Relaxed structures: P42/nmc HfO2(001) on I-42m NiSi3P4(102)

6 cells of HfO2(001) on 1 of NiSi3P4(102), with [110] along [010]; the film is strained by +2.3% and −3.5% in the plane and +0.7% along its normal. The learned potential PET-MAD placed the film on the substrate, for up to three pairs of terminations. DFT then relaxed up to 6 Å on each side of the interface, with the rest of the substrate held and the rest of the film rigid, and the same atoms of each slab alone.

The interface (42 Hf, 13 Ni, 84 O, 52 P and 39 Si atoms), relaxed in r2SCAN+rVV10:
230
Lattice="5.1548 0 0 0 14.6 0 0 0 56" pbc="T T F"
P 1.194 1.849 6.86
P 1.347 5.435 7.444
P 1.139 9.335 7.532
P 1.273 12.862 7.614
Si 0.567 0.312 8.249
Si 0.593 3.485 8.17
Ni 0.561 7.343 8.165
Si 0.396 11.055 8.716
Ni 2.15 1.862 9.164
Si 2.522 5.512 9.283
P 3.929 7.311 9.318
Si 2.401 8.995 9.295
P 3.768 0.256 9.379
P 3.755 3.537 9.35
Si 2.579 12.913 9.409
P 3.577 10.94 9.624
Ni 0.059 11.024 11.089
Si 5.069 0.112 11.225
P 1.27 1.906 11.182
Si 5.077 3.7 11.182
Si 0.009 7.294 11.213
P 1.24 9.179 11.239
P 1.217 12.854 11.248
P 1.344 5.462 11.287
Si 2.577 1.87 13.045
P 3.823 3.772 13.03
Ni 2.577 5.52 13.045
Si 2.577 9.17 13.045
P 3.91 11.01 12.968
Si 2.577 12.82 13.045
P 3.91 0.03 13.121
P 3.823 7.268 13.06
P 1.332 5.53 14.793
Ni 0 0.04 14.87
P 1.245 1.788 14.885
Si 0 3.69 14.87
Si 0 7.34 14.87
P 1.332 9.15 14.946
Si 0 10.99 14.87
P 1.245 12.892 14.855
P 3.91 0.05 16.618
Si 2.577 1.86 16.695
Si 2.577 5.51 16.695
P 3.823 7.412 16.68
Ni 2.577 9.16 16.695
P 3.823 10.908 16.71
Si 2.577 12.81 16.695
P 3.91 3.67 16.771
P 1.332 9.17 18.443
Si 0 0.03 18.52
P 1.245 1.932 18.505
Ni 0 3.68 18.52
P 1.245 5.428 18.535
Si 0 7.33 18.52
Si 0 10.98 18.52
P 1.332 12.79 18.596
Si 2.577 1.85 20.345
P 3.91 3.69 20.268
Si 2.577 5.5 20.345
Si 2.577 9.15 20.345
P 3.823 11.052 20.33
Ni 2.577 12.8 20.345
P 3.91 7.31 20.422
P 3.823 14.548 20.36
P 1.332 12.81 22.093
Si 0 0.02 22.17
P 1.332 1.83 22.247
Si 0 3.67 22.17
P 1.245 5.572 22.155
Ni 0 7.32 22.17
P 1.245 9.068 22.185
Si 0 10.97 22.17
P 3.91 7.33 23.918
P 3.823 0.092 23.98
Ni 2.577 1.84 23.995
P 3.823 3.588 24.01
Si 2.577 5.49 23.995
Si 2.577 9.14 23.995
Si 2.577 12.79 23.995
P 3.91 10.95 24.072
Si 0.062 -0.001 25.807
P 1.404 1.841 25.771
Si 0.036 3.641 25.764
P 1.189 9.213 25.834
P 1.254 12.692 25.841
P 1.309 5.472 25.879
Si 5.094 7.306 25.855
Ni 5.103 10.959 25.872
Si 2.807 1.776 27.625
P 3.969 3.756 27.617
P 3.79 11.004 27.601
Ni 2.406 5.299 27.74
P 3.65 7.151 27.681
Si 2.458 9.145 27.719
Si 2.519 12.877 27.711
P 4.085 14.536 27.753
Si 0.827 3.791 28.723
Ni 0.518 0.068 29.212
P 1.695 1.891 29.483
Si 4.947 7.225 29.508
P 0.982 9.157 29.475
Si 5.083 11.16 29.455
P 1.371 5.72 29.64
P 1.43 12.754 29.642
O 4.186 7.034 30.921
O 4.774 11.308 31.138
O 3.312 4.187 31.34
O 5.041 1.568 31.425
O 3.221 14.101 31.378
O 3.002 9.419 31.593
Hf 1.562 0.526 31.8
Hf 1.407 10.387 32.037
Hf 1.907 5.171 32.133
Hf 4.135 2.826 32.506
Hf 4.063 12.803 32.48
Hf 3.911 8.04 32.616
O 0.615 13.823 33.043
O 0.561 4.069 33.061
O 0.504 8.991 33.119
O 2.438 1.801 33.154
O 2.384 6.776 33.181
O 2.501 11.618 33.159
O 2.993 4.236 34.03
O 4.992 6.714 34.021
O 0.007 11.501 33.964
O 5.048 1.89 34.178
O 3.165 13.812 34.152
O 2.985 9.015 34.26
Hf 1.486 12.735 34.724
Hf 1.482 2.982 34.759
Hf 1.383 7.811 34.816
Hf 4.053 0.582 35.306
Hf 4.042 5.454 35.266
Hf 4.053 10.367 35.275
O 2.682 1.941 36.032
O 0.404 4.258 35.967
O 2.684 6.801 36.043
O 0.411 9.146 35.993
O 2.694 11.693 36.024
O 0.461 14.006 35.96
O 0.105 6.639 36.685
O 0.09 11.505 36.702
O 0.072 1.739 36.758
O 2.955 4.418 36.783
O 3.005 9.332 36.848
O 2.993 14.177 36.825
Hf 1.364 0.498 37.722
Hf 3.941 2.931 37.722
Hf 1.364 5.364 37.722
Hf 3.941 7.798 37.722
Hf 1.364 10.231 37.722
Hf 3.941 12.664 37.722
O 2.655 1.712 38.755
O 0.077 4.146 38.755
O 2.655 6.579 38.755
O 0.077 9.012 38.755
O 2.655 11.446 38.755
O 0.077 13.879 38.755
O 0.078 1.712 39.283
O 2.656 4.146 39.283
O 0.078 6.579 39.283
O 2.656 9.012 39.283
O 0.078 11.446 39.283
O 2.656 13.879 39.283
Hf 3.942 0.497 40.317
Hf 1.364 2.93 40.317
Hf 3.942 5.364 40.317
Hf 1.364 7.797 40.317
Hf 3.942 10.23 40.317
Hf 1.364 12.664 40.317
O 2.657 1.716 41.351
O 0.08 4.149 41.351
O 2.657 6.583 41.351
O 0.08 9.016 41.351
O 2.657 11.45 41.351
O 0.08 13.883 41.351
O 0.078 1.716 41.878
O 2.655 4.149 41.878
O 0.078 6.583 41.878
O 2.655 9.016 41.878
O 0.078 11.449 41.878
O 2.655 13.883 41.878
Hf 1.364 0.498 42.911
Hf 3.941 2.931 42.911
Hf 1.364 5.364 42.911
Hf 3.941 7.798 42.911
Hf 1.364 10.231 42.911
Hf 3.941 12.664 42.911
O 2.662 1.705 43.922
O 0.085 4.138 43.922
O 2.662 6.572 43.922
O 0.085 9.005 43.922
O 2.662 11.438 43.922
O 0.085 13.872 43.922
O 0.082 1.708 44.537
O 2.66 4.141 44.537
O 0.082 6.574 44.537
O 2.66 9.008 44.537
O 0.082 11.441 44.537
O 2.66 13.874 44.537
Hf 3.933 0.503 45.536
Hf 1.356 2.936 45.536
Hf 3.933 5.369 45.536
Hf 1.356 7.803 45.536
Hf 3.933 10.236 45.536
Hf 1.356 12.669 45.536
O 2.665 1.735 46.511
O 0.087 4.168 46.511
O 2.665 6.602 46.511
O 0.087 9.035 46.511
O 2.665 11.469 46.511
O 0.087 13.902 46.511
O 0.092 1.737 47.252
O 2.669 4.17 47.252
O 0.092 6.604 47.252
O 2.669 9.037 47.252
O 0.092 11.47 47.252
O 2.669 13.904 47.252
Hf 1.375 0.516 48.191
Hf 3.953 2.95 48.191
Hf 1.375 5.383 48.191
Hf 3.953 7.816 48.191
Hf 1.375 10.25 48.191
Hf 3.953 12.683 48.191
O 2.665 1.734 49.14
O 0.088 4.167 49.14
O 2.665 6.6 49.14
O 0.088 9.034 49.14
O 2.665 11.467 49.14
O 0.088 13.9 49.14

The strained slab of P42/nmc HfO2(001) alone (42 Hf and 84 O atoms), relaxed in r2SCAN+rVV10:
126
Lattice="5.1548 0 0 0 14.6 0 0 0 32" pbc="T T F"
O 3.512 3.423 7.066
O 0.786 1.289 7.182
O 3.591 6.282 7.152
O 2.791 9.098 7.335
O 0.343 11.354 7.259
O 3.15 13.622 7.254
Hf 2.604 4.827 8.034
Hf 4.801 2.482 8.185
Hf 2.004 0.204 8.279
Hf 1.519 10.192 8.317
Hf 4.318 12.472 8.341
Hf 3.755 7.76 8.419
O 0.922 3.925 8.795
O 0.283 8.795 9.023
O 0.561 13.685 9.149
O 3.294 1.48 9.158
O 2.912 11.332 9.295
O 2.519 6.396 9.498
O 3.351 3.991 9.795
O 5.057 6.53 9.81
O 0.312 11.289 9.947
O 0.568 1.606 9.964
O 2.788 8.896 10.014
O 3.052 13.754 9.993
Hf 1.639 3.104 10.74
Hf 1.284 7.659 10.722
Hf 1.509 12.682 10.848
Hf 4.135 0.61 10.975
Hf 3.996 10.26 11.003
Hf 3.938 5.517 11.056
O 0.325 4.234 11.754
O 2.815 1.883 11.855
O 0.3 9.043 11.862
O 0.367 13.962 11.891
O 2.622 6.756 12.044
O 2.798 11.6 11.957
O 0.152 1.77 12.535
O 2.826 4.28 12.477
O 0.071 6.57 12.468
O 0.175 11.5 12.494
O 2.944 14.107 12.545
O 2.967 9.261 12.599
Hf 1.445 0.537 13.523
Hf 4.023 2.97 13.523
Hf 1.445 5.404 13.523
Hf 4.023 7.837 13.523
Hf 1.445 10.27 13.523
Hf 4.023 12.704 13.523
O 2.736 1.751 14.556
O 0.159 4.185 14.556
O 2.736 6.618 14.556
O 0.159 9.051 14.556
O 2.736 11.485 14.556
O 0.159 13.918 14.556
O 0.159 1.751 15.084
O 2.737 4.185 15.084
O 0.159 6.618 15.084
O 2.737 9.051 15.084
O 0.159 11.485 15.084
O 2.737 13.918 15.084
Hf 4.023 0.536 16.118
Hf 1.446 2.97 16.118
Hf 4.023 5.403 16.118
Hf 1.446 7.836 16.118
Hf 4.023 10.27 16.118
Hf 1.446 12.703 16.118
O 2.738 1.755 17.152
O 0.161 4.189 17.152
O 2.738 6.622 17.152
O 0.161 9.055 17.152
O 2.738 11.489 17.152
O 0.161 13.922 17.152
O 0.159 1.755 17.679
O 2.737 4.189 17.679
O 0.159 6.622 17.679
O 2.737 9.055 17.679
O 0.159 11.489 17.679
O 2.737 13.922 17.679
Hf 1.445 0.537 18.713
Hf 4.023 2.97 18.713
Hf 1.445 5.404 18.713
Hf 4.023 7.837 18.713
Hf 1.445 10.27 18.713
Hf 4.023 12.704 18.713
O 2.743 1.744 19.724
O 0.166 4.178 19.724
O 2.743 6.611 19.724
O 0.166 9.044 19.724
O 2.743 11.478 19.724
O 0.166 13.911 19.724
O 0.164 1.747 20.338
O 2.741 4.18 20.338
O 0.164 6.613 20.338
O 2.741 9.047 20.338
O 0.164 11.48 20.338
O 2.741 13.913 20.338
Hf 4.015 0.542 21.337
Hf 1.437 2.975 21.337
Hf 4.015 5.409 21.337
Hf 1.437 7.842 21.337
Hf 4.015 10.275 21.337
Hf 1.437 12.709 21.337
O 2.746 1.774 22.313
O 0.169 4.208 22.313
O 2.746 6.641 22.313
O 0.169 9.074 22.313
O 2.746 11.508 22.313
O 0.169 13.941 22.313
O 0.173 1.776 23.053
O 2.751 4.21 23.053
O 0.173 6.643 23.053
O 2.751 9.076 23.053
O 0.173 11.509 23.053
O 2.751 13.943 23.053
Hf 1.457 0.556 23.992
Hf 4.034 2.989 23.992
Hf 1.457 5.422 23.992
Hf 4.034 7.856 23.992
Hf 1.457 10.289 23.992
Hf 4.034 12.722 23.992
O 2.747 1.773 24.942
O 0.169 4.206 24.942
O 2.747 6.639 24.942
O 0.169 9.073 24.942
O 2.747 11.506 24.942
O 0.169 13.94 24.942
